Relaxed structures: P2/c YTaO4(11-1) on I4/mcm SrS2(100)

2 cells of YTaO4(11-1) on 2 of SrS2(100), with [011] along [001]; the film is strained by +4.7% and −3.7% in the plane and −0.5% along its normal. The learned potential PET-MAD placed the film on the substrate, for up to three pairs of terminations. DFT then relaxed up to 6 Å on each side of the interface, with the rest of the substrate held and the rest of the film rigid, and the same atoms of each slab alone.

The interface (96 O, 48 S, 24 Sr, 24 Ta and 24 Y atoms), relaxed in r2SCAN+rVV10:
216
Lattice="0 7.6353 0 -12.2057 0 0 0 0 50.4" pbc="T T F"
S -11.313 0 7.142
S -5.211 0 7.142
S -6.989 3.818 7.143
S -0.886 3.818 7.143
Sr -9.152 1.91 8.038
Sr -3.05 1.91 8.038
Sr -9.149 5.727 8.037
Sr -3.046 5.727 8.037
S -6.763 0 8.573
S -0.66 0 8.573
S -11.539 3.82 8.577
S -5.436 3.82 8.577
S -9.854 0.002 10.259
S -3.752 0.002 10.259
S -8.451 3.818 10.26
S -2.348 3.818 10.26
Sr -12.202 1.909 10.956
Sr -6.099 1.909 10.956
Sr -6.103 5.726 10.957
Sr 0 5.726 10.957
S -8.374 0.003 11.762
S -2.271 0.003 11.762
S -9.931 3.819 11.762
S -3.828 3.819 11.762
S -11.462 0 13.293
S -5.359 0 13.293
S -6.846 3.818 13.293
S -0.743 3.818 13.293
Sr -9.154 1.909 14.036
Sr -3.051 1.909 14.036
Sr -9.154 5.727 14.036
Sr -3.051 5.727 14.036
S -6.846 0 14.78
S -0.743 0 14.78
S -11.462 3.818 14.78
S -5.359 3.818 14.78
S -9.898 0 16.344
S -3.795 0 16.344
S -8.411 3.818 16.344
S -2.308 3.818 16.344
Sr -6.103 1.909 17.088
Sr 0 1.909 17.088
Sr -6.103 5.727 17.088
Sr 0 5.727 17.088
S -8.411 0 17.831
S -2.308 0 17.831
S -9.898 3.818 17.831
S -3.795 3.818 17.831
S -11.51 0.001 19.389
S -5.355 0.002 19.376
S -6.777 3.82 19.429
S -0.762 3.818 19.403
Sr -9.157 1.91 20.067
Sr -9.159 5.732 20.068
Sr -3.058 1.91 20.189
Sr -3.061 5.728 20.189
S -6.874 7.634 20.845
S -11.428 3.814 20.852
S -0.782 7.634 20.899
S -5.309 3.819 20.953
S -9.922 0.004 22.265
S -8.414 3.833 22.27
S -4.01 0.015 22.489
S -2.064 3.803 22.574
Sr -12.139 1.819 23.205
Sr -6.287 1.952 23.21
Sr -6.239 5.7 23.245
Sr -12.151 5.793 23.184
S -2.402 7.632 23.828
S -8.662 7.59 23.93
S -9.668 3.81 23.95
S -3.561 3.801 24.045
O -6.024 3.817 24.755
O -11.608 7.595 24.809
O -0.836 2.349 25.565
O -0.848 5.328 25.614
O -7 1.591 25.739
O -6.961 6.224 25.69
O -4.479 7.573 25.939
Y -3.006 1.757 26.212
Y -3.035 5.806 26.247
O -10.586 3.784 26.261
Y -9.138 5.627 26.291
Y -9.169 2.013 26.356
Ta -0.231 3.812 26.529
Ta -12.134 7.537 26.54
Ta -6.247 0.057 26.55
Ta -6.11 3.667 26.551
O -1.801 7.628 26.738
O -7.964 3.855 26.827
O -5.041 2.215 27.203
O -4.99 5.054 27.171
O -11.132 1.313 27.258
O -11.154 6.117 27.275
O -8.344 0.012 27.426
O -2.217 3.79 27.372
O -12.187 3.673 28.476
O -6.02 7.471 28.45
O -2.932 1.496 28.649
O -2.998 6.228 28.643
O -9.096 2.413 28.7
O -9.065 5.346 28.687
O -6.482 3.692 29.056
O -0.39 7.532 29.099
Ta -1.958 3.606 29.358
Y -5.079 5.591 29.447
Ta -8.084 7.423 29.37
Y -11.197 1.808 29.485
Y -5.111 1.881 29.51
Y -11.242 5.705 29.526
Ta -2.218 0.001 29.58
Ta -8.31 3.847 29.586
O -3.771 3.773 29.762
O -9.876 7.607 29.808
O -7.245 1.191 30.307
O -1.202 2.15 30.346
O -1.181 5.033 30.313
O -7.289 5.941 30.324
O -4.216 0.033 30.524
O -10.319 3.85 30.524
O -8.113 3.56 31.546
O -2.01 7.378 31.546
O -11.121 1.493 31.745
O -5.018 5.311 31.745
O -5.082 2.435 31.76
O -11.184 6.253 31.76
O -2.494 3.596 32.354
O -8.597 7.414 32.354
Ta -10.135 3.512 32.465
Ta -4.032 7.33 32.465
Y -7.186 1.705 32.573
Y -1.14 1.812 32.639
Y -1.083 5.522 32.573
Y -7.243 5.63 32.639
Ta -10.399 0.003 32.746
Ta -4.296 3.821 32.746
O -11.937 3.736 32.861
O -5.834 7.553 32.861
O -3.249 1.08 33.453
O -9.408 2.026 33.468
O -9.352 4.897 33.453
O -3.305 5.843 33.468
O -6.318 3.775 33.665
O -0.215 7.592 33.665
O -4.112 3.485 34.687
O -10.214 7.302 34.687
O -7.12 1.417 34.885
O -1.08 2.36 34.901
O -1.017 5.235 34.885
O -7.183 6.178 34.901
O -10.698 3.521 35.495
O -4.596 7.338 35.495
Ta -6.134 3.437 35.605
Ta -0.031 7.254 35.605
Y -3.185 1.629 35.714
Y -9.288 5.447 35.714
Y -9.345 1.737 35.779
Y -3.242 5.555 35.779
Ta -0.295 3.745 35.887
Ta -6.398 7.563 35.887
O -7.936 3.66 36.002
O -1.833 7.478 36.002
O -11.454 1.004 36.593
O -5.407 1.95 36.609
O -5.351 4.822 36.593
O -11.51 5.768 36.609
O -2.317 3.699 36.806
O -8.42 7.517 36.806
O -0.111 3.409 37.827
O -6.213 7.227 37.827
O -3.119 1.342 38.026
O -9.285 2.284 38.041
O -9.222 5.159 38.026
O -3.182 6.102 38.041
O -6.682 3.462 38.611
O -0.579 7.279 38.611
Ta -2.15 3.364 38.745
Ta -8.253 7.181 38.745
Y -11.385 1.578 38.817
Y -5.282 5.396 38.817
Y -5.331 1.657 38.936
Y -11.434 5.474 38.936
Ta -8.481 3.67 39.044
Ta -2.378 7.488 39.044
O -3.936 3.568 39.205
O -10.039 7.386 39.205
O -7.455 0.913 39.758
O -1.45 1.904 39.758
O -1.353 4.73 39.758
O -7.553 5.722 39.758
O -10.467 3.644 39.986
O -4.364 7.462 39.986
O -11.441 1.244 40.993
O -8.181 3.375 40.973
O -5.338 5.062 40.993
O -2.079 7.193 40.973
O -5.34 2.165 41.175
O -11.443 5.983 41.175
Y -7.443 1.383 41.939
Y -1.34 5.201 41.939
O -2.668 3.343 42.035
Ta -10.315 3.386 41.963
Ta -4.596 3.685 42.02
O -8.771 7.161 42.035
Ta -4.213 7.204 41.963
Ta -10.698 7.503 42.02
Y -1.33 1.554 42.077
Y -7.433 5.372 42.077
O -12.145 3.466 42.475
O -6.042 7.283 42.475
O -9.59 1.812 42.699
O -3.487 5.629 42.699
O -3.35 0.866 42.893
O -9.453 4.684 42.893
O -5.954 3.814 43.258
O -12.057 7.632 43.258

The strained slab of P2/c YTaO4(11-1) alone (96 O, 24 Ta and 24 Y atoms), relaxed in r2SCAN+rVV10:
144
Lattice="0 7.6353 0 -12.2057 0 0 0 0 32" pbc="T T F"
O -4.498 3.465 6.939
O -10.601 7.284 6.939
O -0.987 2.579 7.291
O -7.089 6.397 7.291
O -6.949 1.637 7.492
O -0.847 5.454 7.492
O -10.511 3.799 7.701
O -4.408 7.617 7.701
O -1.679 0.103 8.133
Y -3.021 1.894 8.092
O -7.781 3.921 8.133
Y -9.124 5.712 8.092
Ta -6.238 0.058 8.227
Y -9.115 2.061 8.222
Ta -5.854 3.573 8.178
Ta -0.135 3.876 8.227
Y -3.012 5.878 8.222
Ta -11.957 7.391 8.178
O -11.201 1.281 9.016
O -5.098 5.098 9.016
O -8.363 0.07 9.2
O -5.097 2.189 9.187
O -2.26 3.887 9.2
O -11.2 6.008 9.187
O -12.177 3.617 10.198
O -6.074 7.434 10.198
O -2.884 1.542 10.413
O -9.096 2.534 10.412
O -8.986 5.36 10.413
O -2.994 6.351 10.412
O -6.506 3.698 10.94
O -0.404 7.516 10.94
Ta -1.961 3.592 11.127
Ta -8.064 7.41 11.127
Y -11.21 1.791 11.245
Y -5.108 5.608 11.245
Ta -2.189 0.079 11.428
Y -5.156 1.869 11.361
Ta -8.292 3.897 11.428
Y -11.259 5.687 11.361
O -3.762 3.796 11.565
O -9.864 7.614 11.565
O -7.272 1.182 12.109
O -1.17 5 12.109
O -1.218 2.112 12.153
O -7.321 5.93 12.153
O -4.221 0.041 12.349
O -10.324 3.859 12.349
O -8.117 3.569 13.371
O -2.014 7.386 13.371
O -11.126 1.501 13.57
O -5.086 2.444 13.585
O -5.023 5.319 13.57
O -11.189 6.261 13.585
O -2.498 3.605 14.179
O -8.601 7.422 14.179
Ta -10.139 3.521 14.29
Ta -4.037 7.338 14.29
Y -7.191 1.713 14.398
Y -1.088 5.531 14.398
Y -1.145 1.821 14.464
Y -7.248 5.638 14.464
Ta -10.404 0.011 14.571
Ta -4.301 3.829 14.571
O -11.942 3.744 14.686
O -5.839 7.562 14.686
O -3.254 1.088 15.278
O -9.413 2.034 15.293
O -9.357 4.906 15.278
O -3.31 5.851 15.293
O -6.323 3.783 15.49
O -0.22 7.601 15.49
O -4.116 3.493 16.512
O -10.219 7.311 16.512
O -7.124 1.426 16.71
O -1.085 2.368 16.726
O -1.022 5.243 16.71
O -7.188 6.186 16.726
O -10.703 3.529 17.32
O -4.6 7.347 17.32
Ta -6.138 3.445 17.43
Ta -0.035 7.263 17.43
Y -3.19 1.637 17.538
Y -9.293 5.455 17.538
Y -9.35 1.745 17.604
Y -3.247 5.563 17.604
Ta -0.3 3.754 17.712
Ta -6.403 7.571 17.712
O -7.941 3.669 17.827
O -1.838 7.486 17.827
O -11.459 1.012 18.418
O -5.412 1.958 18.433
O -5.356 4.83 18.418
O -11.515 5.776 18.433
O -2.322 3.707 18.631
O -8.425 7.525 18.631
O -0.115 3.417 19.652
O -6.218 7.235 19.652
O -3.123 1.35 19.851
O -9.29 2.293 19.866
O -9.226 5.168 19.851
O -3.187 6.11 19.866
O -6.687 3.47 20.436
O -0.584 7.288 20.436
Y -11.39 1.586 20.642
Ta -2.155 3.372 20.57
Y -5.287 5.404 20.642
Ta -8.258 7.19 20.57
Y -5.335 1.665 20.761
Y -11.438 5.483 20.761
Ta -8.485 3.678 20.869
Ta -2.383 7.496 20.869
O -3.941 3.576 21.03
O -10.044 7.394 21.03
O -7.46 0.921 21.583
O -1.455 1.913 21.583
O -1.357 4.739 21.583
O -7.557 5.73 21.583
O -10.472 3.652 21.811
O -4.369 7.47 21.811
O -11.446 1.252 22.818
O -8.186 3.383 22.798
O -5.343 5.07 22.818
O -2.083 7.201 22.798
O -5.345 2.174 23
O -11.448 5.991 23
Y -7.448 1.391 23.764
Ta -10.32 3.395 23.788
Ta -4.6 3.694 23.845
Y -1.345 5.209 23.764
Ta -4.217 7.212 23.788
Ta -10.703 7.511 23.845
Y -1.335 1.563 23.902
O -2.673 3.352 23.86
Y -7.438 5.381 23.902
O -8.776 7.169 23.86
O -12.149 3.474 24.3
O -6.046 7.292 24.3
O -9.595 1.82 24.524
O -3.492 5.638 24.524
O -3.355 0.875 24.718
O -9.457 4.692 24.718
O -12.062 0.005 25.083
O -5.959 3.822 25.083
